Relaxed surfaces of Sc6Sn2O (Fm-3m)

Miller indices refer to the conventional cell with roughly a = 8.9 Å. A slab's termination, or an adsorbate's site, needn't be the most stable one. Unless it was free, the lattice is the bulk crystal's, which may come from another functional.

A (111) slab (4 O, 24 Sc and 8 Sn atoms, net moment 20.7 μB), relaxed in r2SCAN+rVV10:
36
Lattice="6.3118 0 0 0 10.9324 0 0 0 25.2072" pbc="T T F"
O 0 10.924 7.863
Sc 1.562 0.915 8.657
Sc 4.75 0.915 8.657
Sn 0 3.665 8.736
Sc 0 9.112 8.67
Sc 3.156 3.676 8.776
Sc 1.597 6.366 8.776
Sc 4.715 6.366 8.776
Sn 3.156 9.086 8.768
Sn 0 0.001 11.331
Sc 1.583 2.707 11.299
Sc 4.729 2.707 11.299
Sc 0 5.484 11.315
Sn 3.156 5.463 11.313
Sc 1.565 8.209 11.309
Sc 4.747 8.209 11.309
Sc 3.156 10.931 11.291
O 0 3.643 12.596
O 3.156 9.112 12.611
Sc 0 1.824 13.917
Sn 3.156 1.821 13.877
Sc 1.591 4.545 13.898
Sc 4.721 4.545 13.898
Sn 0 7.291 13.894
Sc 3.156 7.271 13.892
Sc 1.573 10.048 13.908
Sc 4.739 10.048 13.908
Sn 0 3.669 16.439
Sc 1.559 6.388 16.431
Sc 4.752 6.388 16.431
Sc 0 9.079 16.431
Sc 3.156 3.643 16.537
Sn 3.156 9.09 16.472
Sc 1.594 0.907 16.55
Sc 4.718 0.907 16.55
O 3.156 1.831 17.344

A (100) slab (3 O, 18 Sc and 6 Sn atoms, net moment 12.8 μB), relaxed in r2SCAN+rVV10 with the first 9 atoms held:
27
Lattice="6.3118 0 0 0 6.3118 0 0 0 26.0711" pbc="T T F"
Sc 0 0 11.913
Sn 3.156 0 11.926
Sn 0 3.156 11.926
Sc 3.156 3.156 11.94
O 0 0 14.158
Sc 1.587 1.587 14.158
Sc 4.725 1.587 14.158
Sc 1.587 4.725 14.158
Sc 4.725 4.725 14.158
Sc 0 0 7.367
Sn 3.156 0 7.543
Sn 0 3.156 7.543
Sc 3.156 3.156 7.457
Sc 1.564 1.564 9.682
Sc 4.747 1.564 9.682
O 3.156 3.156 9.654
Sc 1.564 4.747 9.682
Sc 4.747 4.747 9.682
Sc 0 0 16.416
Sn 3.156 0 16.423
Sn 0 3.156 16.423
Sc 3.156 3.156 16.377
Sc 1.596 1.596 18.634
Sc 4.715 1.596 18.634
Sc 1.596 4.715 18.634
Sc 4.715 4.715 18.634
O 3.156 3.156 18.66

A (110) slab (4 O, 24 Sc and 8 Sn atoms, net moment 16.7 μB), relaxed in r2SCAN+rVV10:
36
Lattice="6.3118 0 0 0 8.9263 0 0 0 27.505" pbc="T T F"
Sc 1.568 0 7.507
Sc 4.744 0 7.507
Sc 3.156 2.381 8.949
Sc 3.156 6.545 8.949
Sn 0 2.174 9.063
Sn 0 6.752 9.063
O 3.156 4.463 9.251
Sc 1.597 0 10.604
Sc 4.715 0 10.604
Sc 1.523 4.463 10.562
Sc 4.789 4.463 10.562
O 0 0 12.195
Sc 0 2.229 12.196
Sn 3.156 2.234 12.155
Sc 0 6.697 12.196
Sn 3.156 6.692 12.155
Sc 1.56 4.463 13.728
Sc 4.751 4.463 13.728
Sc 1.596 0 13.777
Sc 4.716 0 13.777
Sc 3.156 2.234 15.309
O 3.156 4.463 15.31
Sc 3.156 6.692 15.309
Sn 0 2.229 15.35
Sn 0 6.698 15.35
Sc 1.633 0 16.943
Sc 4.679 0 16.943
Sc 1.559 4.463 16.901
Sc 4.753 4.463 16.901
O 0 0 18.254
Sn 3.156 2.289 18.442
Sn 3.156 6.637 18.442
Sc 0 2.082 18.556
Sc 0 6.844 18.556
Sc 1.588 4.463 19.998
Sc 4.724 4.463 19.998

A (511) slab (6 O, 36 Sc and 12 Sn atoms, net moment 26.7 μB), relaxed in r2SCAN+rVV10 with the first 23 atoms held:
54
Lattice="6.3118 0 0 -3.1559 16.3987 0 0 0 24.7777" pbc="T T F"
Sc 3.156 2.433 10.444
Sn 0 2.429 10.456
Sc -1.587 10.62 10.454
Sc 1.587 10.62 10.454
O 0 12.147 10.886
Sc 0 5.463 11.328
Sn 3.156 5.466 11.315
Sc -1.587 13.675 11.318
Sc 1.587 13.675 11.318
Sc 1.569 0.295 12.172
Sc 4.743 0.295 12.172
Sn 0 8.503 12.174
Sc 3.156 8.507 12.161
O 3.156 1.822 12.604
Sc 1.569 3.349 13.036
Sc 4.743 3.349 13.036
Sc 0 11.536 13.046
Sn 3.156 11.54 13.033
Sc 1.569 6.368 13.889
Sc 4.743 6.368 13.889
Sn 0 14.577 13.892
Sc 3.156 14.58 13.879
O 3.156 7.896 14.321
O 0 0.403 7.66
Sc 3.156 9.955 7.827
Sc 1.599 1.567 7.856
Sc 4.713 1.567 7.856
Sn 0 9.766 7.989
Sc 1.56 4.575 8.754
Sc 4.752 4.575 8.754
Sc 0 12.739 8.75
Sn 3.156 12.704 8.842
O 0 6.057 9.18
Sc 3.156 15.607 9.279
Sc 1.562 7.589 9.482
Sc 4.75 7.589 9.482
Sn 0 15.824 9.594
Sc -1.566 9.437 14.73
Sc 1.566 9.437 14.73
Sn 0 1.216 14.767
Sc 3.156 1.198 14.752
Sn 3.156 4.239 15.636
Sc -1.595 12.447 15.724
Sc 1.595 12.447 15.724
Sc 0 4.354 15.756
O 3.156 13.98 16.037
Sn 0 7.3 16.35
Sc -1.586 15.464 16.436
Sc 1.586 15.464 16.436
Sc 3.156 7.298 16.45
Sn 3.156 10.272 17.208
Sc 1.608 2.07 17.3
Sc 4.704 2.07 17.3
Sc 0 10.046 17.366

A (111) slab (2 O, 12 Sc and 4 Sn atoms, net moment 8.6 μB), relaxed in r2SCAN+rVV10 with the first 9 atoms held:
18
Lattice="6.3118 0 0 -3.1559 5.4662 0 0 0 23.9188" pbc="T T F"
Sn 0 0 11.315
Sc 3.156 0.011 11.308
Sc 1.587 2.728 11.308
Sc 4.725 2.728 11.308
O 0 3.644 12.604
Sc 0 1.811 13.9
Sn 3.156 1.822 13.892
Sc -1.587 4.561 13.9
Sc 1.587 4.561 13.9
O 0 0 7.863
Sc 1.565 0.904 8.675
Sc 4.746 0.904 8.675
Sc 3.156 3.659 8.675
Sn 0 3.644 8.791
Sc 1.594 0.92 16.461
Sc 4.718 0.92 16.461
Sn 0 3.644 16.461
Sc 3.156 3.626 16.461

A (211) slab (6 O, 36 Sc and 12 Sn atoms, net moment 24 μB), relaxed in r2SCAN+rVV10:
54
Lattice="6.3118 0 0 0 15.4608 0 0 0 25.8217" pbc="T T F"
Sc 1.592 1.303 7.497
Sc 4.72 1.303 7.497
Sn 3.156 6.253 8.385
Sc 0 6.52 8.44
Sn 3.156 14.229 8.393
Sc 0 14.263 8.361
O 3.156 10.496 8.685
Sc 1.597 11.609 9.196
Sc 4.715 11.609 9.196
Sc 1.573 3.869 9.255
Sc 4.738 3.869 9.255
Sc 3.156 8.856 9.783
O 0 5.216 10.138
Sn 0 1.31 10.211
Sc 3.156 1.308 10.223
Sn 0 9.029 10.155
Sc 1.586 6.417 11.146
Sc 4.726 6.417 11.146
Sc 1.568 14.168 11.108
Sc 4.744 14.168 11.108
O 3.156 0.01 12.044
Sn 3.156 3.846 11.995
Sc 0 3.864 11.997
Sc 0 11.599 11.953
Sn 3.156 11.613 11.991
Sc 1.599 9.032 12.816
Sc 4.713 9.032 12.816
Sc 1.557 1.275 13.005
Sc 4.755 1.275 13.005
Sc 3.156 6.443 13.825
Sn 0 6.462 13.827
O 0 10.297 13.777
Sn 0 14.155 13.831
Sc 3.156 14.169 13.869
Sc 1.57 3.89 14.676
Sc 4.742 3.89 14.676
Sc 1.588 11.6 14.713
Sc 4.724 11.6 14.713
Sc 0 8.999 15.598
Sn 3.156 8.997 15.611
Sn 3.156 1.278 15.666
O 3.156 5.091 15.684
Sc 0 1.452 16.039
Sc 1.582 6.438 16.566
Sc 4.729 6.438 16.566
Sc 1.559 14.159 16.626
Sc 4.753 14.159 16.626
O 0 15.272 17.137
Sc 3.156 3.788 17.382
Sn 0 4.054 17.437
Sn 0 11.539 17.429
Sc 3.156 11.505 17.461
Sc 1.564 9.004 18.325
Sc 4.748 9.004 18.325

A (311) slab (4 O, 24 Sc and 8 Sn atoms, net moment 20.7 μB), relaxed in r2SCAN+rVV10:
36
Lattice="6.3118 0 0 -3.1559 10.467 0 0 0 24.3278" pbc="T T F"
Sc 0 3.067 7.444
Sn 3.156 2.77 7.538
Sc -1.527 8.063 7.615
Sc 1.527 8.063 7.615
O 0 9.486 8.199
Sc 1.595 0.474 8.718
Sc 4.717 0.474 8.718
Sc 3.156 5.522 8.654
Sn 0 5.737 8.821
Sc 1.56 3.303 10.142
Sc 4.752 3.303 10.142
Sn 3.156 8.575 10.148
Sc 0 8.58 10.251
O 3.156 4.783 10.74
Sc 0 0.94 11.486
Sn 3.156 0.943 11.492
Sc -1.587 6.2 11.46
Sc 1.587 6.2 11.46
Sn 0 3.815 12.836
Sc 3.156 3.818 12.841
Sc -1.587 9.024 12.868
Sc 1.587 9.024 12.868
O 3.156 10.442 13.588
Sc 0 6.644 14.077
Sc 1.596 1.455 14.186
Sc 4.716 1.455 14.186
Sn 3.156 6.649 14.179
Sn 0 9.488 15.507
Sc 1.561 4.284 15.609
Sc 4.75 4.284 15.609
Sc 3.156 9.702 15.674
O 0 5.739 16.129
Sc -1.527 7.162 16.713
Sc 1.527 7.162 16.713
Sn 0 1.988 16.79
Sc 3.156 1.69 16.883

A (511) slab (6 O, 36 Sc and 12 Sn atoms, net moment 28.3 μB), relaxed in r2SCAN+rVV10 with the first 19 atoms held:
54
Lattice="6.3118 0 0 -3.1559 16.3987 0 0 0 26.0814" pbc="T T F"
O 3.156 1.822 11.318
Sc 1.569 3.349 11.75
Sc 4.743 3.349 11.75
Sn 3.156 11.54 11.747
Sc 0 11.536 11.76
Sc 1.569 6.368 12.604
Sc 4.743 6.368 12.604
Sn 0 14.577 12.606
Sc 3.156 14.58 12.593
O 3.156 7.896 13.036
Sn 0 1.215 13.465
Sc 3.156 1.211 13.478
Sc -1.569 9.423 13.468
Sc 1.569 9.423 13.468
Sc 0 4.255 14.311
Sn 3.156 4.252 14.324
Sc -1.569 12.442 14.321
Sc 1.569 12.442 14.321
O 3.156 13.969 14.753
Sc 1.523 4.579 7.643
Sc 4.789 4.579 7.643
O 0 6.125 7.924
Sc 1.562 7.608 8.337
Sc 4.75 7.608 8.337
Sc 3.156 2.252 9.107
Sn 0 2.44 9.193
Sc -1.564 10.66 9.16
Sc 1.564 10.66 9.16
O 0 12.15 9.542
Sn 3.156 5.47 10.049
Sc -1.569 13.618 10.017
Sc 1.569 13.618 10.017
Sc 0 5.531 10.127
Sc 1.564 0.293 10.848
Sc 4.748 0.293 10.848
Sn 0 8.537 10.882
Sc 3.156 8.532 10.881
Sn 0 7.288 15.237
Sc -1.56 15.489 15.17
Sc 1.56 15.489 15.17
Sc 3.156 7.464 15.274
Sc 1.607 2.086 15.993
Sc 4.705 2.086 15.993
Sn 3.156 10.402 15.964
Sc 0 10.351 16.146
O 0 3.58 16.492
Sn 0 13.396 16.811
Sc 1.54 5.132 16.886
Sc 4.772 5.132 16.886
Sc 3.156 13.363 16.878
Sn 3.156 16.377 17.636
Sc 0 16.373 17.839
Sc 0 2.8 18.521
Sn 3.156 3.055 18.491

A (511) slab (6 O, 36 Sc and 12 Sn atoms, net moment 28.2 μB), relaxed in r2SCAN+rVV10:
54
Lattice="6.3118 0 0 -3.1559 16.3987 0 0 0 24.3737" pbc="T T F"
Sc 0 0.789 7.521
Sn 3.156 0.616 7.566
Sc -1.653 8.835 7.578
Sc 1.653 8.835 7.578
O 3.156 10.365 7.914
Sc 3.156 3.638 8.219
Sn 0 3.581 8.425
Sc -1.59 11.824 8.368
Sc 1.59 11.824 8.368
Sc 0 6.489 9.044
Sc -1.583 14.879 9.077
Sc 1.583 14.879 9.077
Sn 3.156 6.686 9.151
O 0 0.035 9.542
Sn 0 9.733 10.041
Sc 1.608 1.528 10.076
Sc 4.704 1.528 10.076
Sc 3.156 9.772 10.141
Sc 1.606 4.54 10.885
Sc 4.705 4.54 10.885
Sc 0 12.782 10.925
Sn 3.156 12.771 10.893
O 0 6.082 11.233
Sc 1.575 7.599 11.703
Sc 4.737 7.599 11.703
Sn 0 15.773 11.727
Sc 3.156 15.775 11.711
Sn 0 2.448 12.647
Sc 3.156 2.446 12.663
Sc -1.575 10.621 12.671
Sc 1.575 10.621 12.671
O 0 12.139 13.141
Sc 0 5.438 13.449
Sn 3.156 5.45 13.481
Sc -1.606 13.681 13.489
Sc 1.606 13.681 13.489
Sc 3.156 8.449 14.232
Sc 1.548 0.294 14.298
Sc 4.764 0.294 14.298
Sn 0 8.488 14.333
O 3.156 1.787 14.832
Sn 3.156 11.534 15.223
Sc 1.583 3.342 15.296
Sc 4.729 3.342 15.296
Sc 0 11.732 15.33
Sn 0 14.64 15.949
Sc 1.59 6.397 16.006
Sc 4.722 6.397 16.006
Sc 3.156 14.583 16.155
O 3.156 7.856 16.46
Sn 0 1.206 16.808
Sc -1.653 9.386 16.796
Sc 1.653 9.386 16.796
Sc 3.156 1.033 16.853

A (310) slab (8 O, 48 Sc and 16 Sn atoms, net moment 37.5 μB), relaxed in r2SCAN+rVV10:
72
Lattice="8.9263 0 0 0 14.1137 0 0 0 26.1826" pbc="T T F"
Sc 0 2.558 7.48
Sc 4.463 9.354 7.547
Sc 2.074 11.3 8.186
Sc 6.853 11.3 8.186
Sn 2.201 4.271 8.303
Sn 6.725 4.271 8.303
O 0 11.567 8.282
Sc 4.463 6.339 8.683
Sc 4.463 13.392 8.791
Sc 0 6.327 8.852
Sc 0 13.569 8.859
Sc 2.285 1.433 9.501
Sc 6.641 1.433 9.501
Sn 2.258 8.484 9.522
Sn 6.668 8.484 9.522
O 4.463 1.323 9.614
Sc 4.463 3.482 10.153
Sc 0 10.533 10.234
Sc 4.463 10.655 10.285
Sc 0 3.516 10.357
O 0 5.704 10.92
Sc 2.268 5.667 10.985
Sc 6.658 5.667 10.985
Sn 2.232 12.728 10.959
Sn 6.695 12.728 10.959
Sc 4.463 7.763 11.632
Sc 0 0.715 11.674
Sc 4.463 0.681 11.731
Sc 0 7.8 11.658
Sn 2.244 2.809 12.389
Sn 6.682 2.809 12.389
Sc 2.215 9.901 12.361
O 4.463 9.879 12.392
Sc 6.711 9.901 12.361
Sc 4.463 4.91 13.086
Sc 0 4.969 13.097
Sc 0 11.988 13.071
Sc 4.463 12.005 13.112
O 0 0.001 13.791
Sn 2.219 7.07 13.793
Sn 6.707 7.07 13.793
Sc 2.248 14.092 13.822
Sc 6.678 14.092 13.822
Sc 4.463 2.08 14.525
Sc 0 9.199 14.452
Sc 4.463 9.164 14.509
Sc 0 2.117 14.551
Sc 2.195 4.213 15.197
Sc 6.731 4.213 15.197
Sn 2.232 11.265 15.223
Sn 6.695 11.265 15.223
O 4.463 4.176 15.263
Sc 4.463 6.364 15.826
Sc 0 13.339 15.897
Sc 4.463 13.46 15.948
Sc 0 6.398 16.03
O 0 8.557 16.569
Sn 2.205 1.395 16.661
Sn 6.721 1.395 16.661
Sc 2.178 8.446 16.682
Sc 6.748 8.446 16.682
Sc 4.463 3.553 17.331
Sc 4.463 10.424 17.323
Sc 0 10.602 17.391
Sc 0 3.54 17.499
Sn 2.262 5.608 17.879
Sn 6.664 5.608 17.879
O 4.463 12.426 17.9
Sc 2.389 12.693 17.996
Sc 6.537 12.693 17.996
Sc 0 0.525 18.635
Sc 4.463 7.322 18.702

A (211) slab (6 O, 36 Sc and 12 Sn atoms, net moment 29.4 μB), relaxed in r2SCAN+rVV10 with the first 18 atoms held:
54
Lattice="6.3118 0 0 0 15.4608 0 0 0 24.9376" pbc="T T F"
Sc 1.587 6.45 11.105
Sc 4.725 6.45 11.105
Sc 1.569 14.165 11.094
Sc 4.743 14.165 11.094
O 3.156 0 12.011
Sc 0 3.858 12.021
Sn 3.156 3.865 12.011
Sc 0 11.603 12
Sn 3.156 11.596 12.011
Sc 1.569 1.296 12.927
Sc 4.743 1.296 12.927
Sc 1.587 9.011 12.916
Sc 4.725 9.011 12.916
Sn 0 6.442 13.833
Sc 3.156 6.45 13.822
O 0 10.307 13.833
Sn 0 14.172 13.833
Sc 3.156 14.165 13.843
Sc 1.582 1.303 7.49
Sc 4.73 1.303 7.49
Sc 1.626 8.921 7.628
Sc 4.686 8.921 7.628
Sc 0 6.259 8.215
Sc 0 14.203 8.293
Sn 3.156 6.412 8.375
O 3.156 10.253 8.414
Sn 3.156 14.207 8.382
Sc 1.612 11.584 9.242
Sc 4.7 11.584 9.242
Sc 1.587 3.871 9.265
Sc 4.725 3.871 9.265
Sn 0 1.293 10.176
Sc 3.156 1.319 10.194
O 0 5.188 10.165
Sn 0 9.002 10.189
Sc 3.156 9.017 10.293
Sc 1.56 3.888 14.678
Sc 4.752 3.888 14.678
Sc 1.591 11.631 14.736
Sc 4.721 11.631 14.736
Sn 3.156 1.276 15.616
Sn 3.156 8.978 15.623
O 3.156 5.113 15.68
Sc 0 9.161 15.755
Sc 0 1.483 16.037
Sc 1.612 6.475 16.536
Sc 4.699 6.475 16.536
Sc 1.554 14.15 16.66
Sc 4.758 14.15 16.66
O 0 15.302 17.115
Sc 3.156 3.762 17.338
Sn 0 4.105 17.438
Sc 3.156 11.335 17.414
Sn 0 11.657 17.388
